Relaxed structures from a DFT study of atomic Si adsorbed on Mo(110) precovered with 12.5 C per nm²

They can include metastable forms and reference structures, such as a clean host or a free molecule. Learned potentials proposed many of the starting structures, and made any amorphous part.

A slab (C14Mo64Si), relaxed in rev-vdW-DF2 with the first 32 atoms held:
79
Lattice="10.9074 0 0 -3.6358 10.2836 0 0 0 22.5" pbc="T T F"
Mo 0 0 6
Mo 2.727 0 6
Mo 5.454 0 6
Mo 8.181 0 6
Mo -0.909 2.571 6
Mo 1.818 2.571 6
Mo 4.545 2.571 6
Mo 7.272 2.571 6
Mo -1.818 5.142 6
Mo 0.909 5.142 6
Mo 3.636 5.142 6
Mo 6.363 5.142 6
Mo -2.727 7.713 6
Mo 0 7.713 6
Mo 2.727 7.713 6
Mo 5.454 7.713 6
Mo 0.909 1.285 8.226
Mo 3.636 1.285 8.226
Mo 6.363 1.285 8.226
Mo 9.089 1.285 8.226
Mo 0 3.856 8.226
Mo 2.727 3.856 8.226
Mo 5.454 3.856 8.226
Mo 8.181 3.856 8.226
Mo -0.909 6.427 8.226
Mo 1.818 6.427 8.226
Mo 4.545 6.427 8.226
Mo 7.272 6.427 8.226
Mo -1.818 8.998 8.226
Mo 0.909 8.998 8.226
Mo 3.636 8.998 8.226
Mo 6.363 8.998 8.226
Mo 5.309 0.025 10.305
Mo 2.667 0.058 10.422
Mo 9.974 2.527 10.383
Mo 6.406 5.132 10.395
Mo 0.113 7.724 10.424
Mo 10.877 0.001 10.54
Mo 7.244 2.54 10.515
Mo 1.759 2.587 10.456
Mo 4.445 2.579 10.477
Mo 9.072 5.101 10.481
Mo 0.972 5.171 10.502
Mo -2.601 7.724 10.517
Mo 2.83 7.726 10.45
Mo 4.515 10.235 10.463
Mo 3.722 5.155 10.578
Mo 5.599 7.668 10.627
C 2.831 9.413 11.674
Mo 5.793 1.045 12.649
C 7.231 2.598 12.638
Mo -0.35 3.736 12.595
C 8.941 4.888 12.649
Mo -0.576 6.531 12.617
Mo 2.611 3.638 12.675
Mo 5.555 3.883 12.676
C 3.957 5.292 12.702
Mo 7.361 6.192 12.7
C -2.225 7.787 12.721
Mo -0.789 9.305 12.744
C 5.773 7.538 12.807
Mo 8.701 1.132 12.869
Mo 0.641 1.408 12.879
C 4.205 2.322 12.933
C 1.039 5.115 12.864
Mo 2.284 6.637 12.885
Mo 7.188 9.103 12.851
C 0.778 8.05 12.989
Mo 4.202 8.803 13.004
C 9.908 2.361 13.943
C 1.489 0.038 13.966
C 7.207 0.185 13.995
Mo 8.113 3.718 13.999
Mo 4.952 6.233 14.113
Mo 3.229 1.083 14.302
C 6.524 4.967 14.331
Mo 1.729 9.354 14.353
Si 3.242 7.579 15.177
C 4.308 0.112 15.539

A slab (C14Mo64Si), relaxed in rev-vdW-DF2 with the first 32 atoms held:
79
Lattice="10.9074 0 0 -3.6358 10.2836 0 0 0 22.5" pbc="T T F"
Mo 0 0 6
Mo 2.727 0 6
Mo 5.454 0 6
Mo 8.181 0 6
Mo -0.909 2.571 6
Mo 1.818 2.571 6
Mo 4.545 2.571 6
Mo 7.272 2.571 6
Mo -1.818 5.142 6
Mo 0.909 5.142 6
Mo 3.636 5.142 6
Mo 6.363 5.142 6
Mo -2.727 7.713 6
Mo 0 7.713 6
Mo 2.727 7.713 6
Mo 5.454 7.713 6
Mo 0.909 1.285 8.226
Mo 3.636 1.285 8.226
Mo 6.363 1.285 8.226
Mo 9.089 1.285 8.226
Mo 0 3.856 8.226
Mo 2.727 3.856 8.226
Mo 5.454 3.856 8.226
Mo 8.181 3.856 8.226
Mo -0.909 6.427 8.226
Mo 1.818 6.427 8.226
Mo 4.545 6.427 8.226
Mo 7.272 6.427 8.226
Mo -1.818 8.998 8.226
Mo 0.909 8.998 8.226
Mo 3.636 8.998 8.226
Mo 6.363 8.998 8.226
Mo 1.697 10.279 10.344
Mo 2.652 0.057 10.367
Mo 9.977 2.527 10.363
Mo 1.764 2.579 10.429
Mo 6.406 5.109 10.415
Mo 0.057 7.721 10.397
Mo 4.534 10.241 10.403
Mo 10.89 0.005 10.55
Mo 4.488 2.526 10.51
Mo 7.242 2.54 10.528
Mo -1.815 5.14 10.479
Mo 0.996 5.167 10.474
Mo -2.638 7.743 10.543
Mo 2.766 7.759 10.516
Mo 3.748 5.149 10.567
Mo 5.591 7.683 10.662
C 2.977 9.558 11.751
C 0.954 8.067 12.35
C 4.175 2.187 12.624
Mo 2.628 3.602 12.645
Mo -0.277 3.737 12.555
C 8.971 4.861 12.581
Mo -0.516 6.511 12.632
Mo 8.926 1.25 12.704
Mo 5.615 3.841 12.702
C 4.031 5.218 12.716
Mo 7.404 6.194 12.71
Mo -0.81 9.283 12.683
Mo 5.826 0.938 12.824
C 7.24 2.455 12.768
Mo 2.412 6.535 12.84
C 5.71 7.451 12.782
Mo 0.774 1.393 12.873
C 1.093 5.118 12.908
C -2.169 7.756 12.863
Mo 7.167 9.067 12.988
Mo 4.25 8.836 13.123
C 10.038 2.438 13.938
C 5.579 10 13.918
C 1.643 0.069 14.018
Mo 8.2 3.706 13.977
Mo 3.366 1.202 14.196
Mo 5.007 6.16 14.156
Mo 1.429 8.902 14.207
C 6.597 4.927 14.339
C 5.09 0.485 14.743
Si 3.182 7.502 15.128

A slab (C14Mo64Si), relaxed in rev-vdW-DF2 with the first 32 atoms held:
79
Lattice="10.9074 0 0 -3.6358 10.2836 0 0 0 22.5" pbc="T T F"
Mo 0 0 6
Mo 2.727 0 6
Mo 5.454 0 6
Mo 8.181 0 6
Mo -0.909 2.571 6
Mo 1.818 2.571 6
Mo 4.545 2.571 6
Mo 7.272 2.571 6
Mo -1.818 5.142 6
Mo 0.909 5.142 6
Mo 3.636 5.142 6
Mo 6.363 5.142 6
Mo -2.727 7.713 6
Mo 0 7.713 6
Mo 2.727 7.713 6
Mo 5.454 7.713 6
Mo 0.909 1.285 8.226
Mo 3.636 1.285 8.226
Mo 6.363 1.285 8.226
Mo 9.089 1.285 8.226
Mo 0 3.856 8.226
Mo 2.727 3.856 8.226
Mo 5.454 3.856 8.226
Mo 8.181 3.856 8.226
Mo -0.909 6.427 8.226
Mo 1.818 6.427 8.226
Mo 4.545 6.427 8.226
Mo 7.272 6.427 8.226
Mo -1.818 8.998 8.226
Mo 0.909 8.998 8.226
Mo 3.636 8.998 8.226
Mo 6.363 8.998 8.226
Mo 2.711 0.02 10.377
Mo 1.788 2.585 10.387
Mo 9.981 2.562 10.381
Mo 6.39 5.121 10.408
Mo 0.057 7.686 10.355
Mo 1.723 10.249 10.418
Mo 7.219 2.518 10.542
Mo 4.474 2.557 10.485
Mo 9.053 5.05 10.496
Mo 0.967 5.155 10.495
Mo 3.72 5.217 10.52
Mo -2.636 7.703 10.513
Mo 2.77 7.78 10.519
Mo 4.503 10.265 10.492
Mo 7.24 10.266 10.454
Mo 5.565 7.722 10.65
C 2.522 9.27 12.194
Mo 0.866 1.308 12.531
Mo 8.965 1.355 12.621
C 4.087 2.272 12.566
Mo -0.618 6.465 12.611
Mo -0.257 3.645 12.718
Mo 2.601 3.74 12.682
Mo 5.53 3.923 12.665
C 8.968 4.806 12.741
C 1.041 5.18 12.657
C 3.946 5.389 12.703
Mo 7.366 6.165 12.702
C 5.725 7.521 12.749
C -2.25 7.747 12.669
Mo -0.834 9.21 12.721
Mo 5.711 1.084 12.775
C 7.197 2.521 12.751
Mo 2.251 6.728 12.802
Mo 7.191 9.119 12.993
Mo 4.337 8.942 13.132
C 0.496 7.827 13.553
C 1.414 2.733 13.915
C -2.08 10.234 13.899
C 5.619 10.221 13.912
Mo 3.129 1.325 14.132
Mo 7.985 3.752 14.079
Mo 4.962 6.263 14.116
C 6.484 4.981 14.343
Mo 1.709 9.178 14.264
C 4.916 0.735 14.756
Si 3.39 7.733 15.202

A slab (C14Mo64), relaxed in rev-vdW-DF2 with the first 32 atoms held:
78
Lattice="10.9074 0 0 -3.6358 10.2836 0 0 0 22.5" pbc="T T F"
Mo 0 0 6
Mo 2.727 0 6
Mo 5.454 0 6
Mo 8.181 0 6
Mo -0.909 2.571 6
Mo 1.818 2.571 6
Mo 4.545 2.571 6
Mo 7.272 2.571 6
Mo -1.818 5.142 6
Mo 0.909 5.142 6
Mo 3.636 5.142 6
Mo 6.363 5.142 6
Mo -2.727 7.713 6
Mo 0 7.713 6
Mo 2.727 7.713 6
Mo 5.454 7.713 6
Mo 0.909 1.285 8.226
Mo 3.636 1.285 8.226
Mo 6.363 1.285 8.226
Mo 9.089 1.285 8.226
Mo 0 3.856 8.226
Mo 2.727 3.856 8.226
Mo 5.454 3.856 8.226
Mo 8.181 3.856 8.226
Mo -0.909 6.427 8.226
Mo 1.818 6.427 8.226
Mo 4.545 6.427 8.226
Mo 7.272 6.427 8.226
Mo -1.818 8.998 8.226
Mo 0.909 8.998 8.226
Mo 3.636 8.998 8.226
Mo 6.363 8.998 8.226
Mo 5.325 0.013 10.318
Mo 2.645 0.056 10.388
Mo 9.98 2.527 10.371
Mo 1.771 2.582 10.436
Mo 6.411 5.1 10.418
Mo 0.04 7.727 10.383
Mo 4.541 10.237 10.398
Mo 4.487 2.531 10.527
Mo 7.25 2.541 10.538
Mo -1.801 5.142 10.49
Mo 1.007 5.165 10.48
Mo -2.647 7.739 10.544
Mo 2.755 7.749 10.501
Mo 10.893 0.002 10.554
Mo 3.759 5.141 10.572
Mo 5.594 7.679 10.654
C 2.949 9.566 11.7
C 0.995 8.039 12.278
Mo -0.249 3.737 12.569
C 8.992 4.861 12.586
Mo -0.488 6.506 12.64
Mo 8.937 1.229 12.715
C 4.199 2.201 12.656
Mo 2.639 3.602 12.666
Mo 5.624 3.85 12.724
Mo 7.413 6.197 12.711
Mo -0.74 9.265 12.719
Mo 5.824 0.921 12.822
C 7.245 2.432 12.781
C 4.046 5.204 12.761
Mo 2.458 6.535 12.801
C 5.718 7.431 12.768
Mo 0.801 1.378 12.875
C 1.119 5.128 12.948
C -2.147 7.757 12.872
Mo 4.235 8.831 13.015
Mo 7.178 9.063 12.986
C 10.044 2.427 13.929
C 5.547 9.943 13.918
C 1.68 0.063 14.023
Mo 8.2 3.708 13.969
Mo 1.545 8.816 14.126
Mo 3.398 1.178 14.217
Mo 5.044 6.175 14.159
C 6.594 4.937 14.364
C 5.109 0.377 14.723
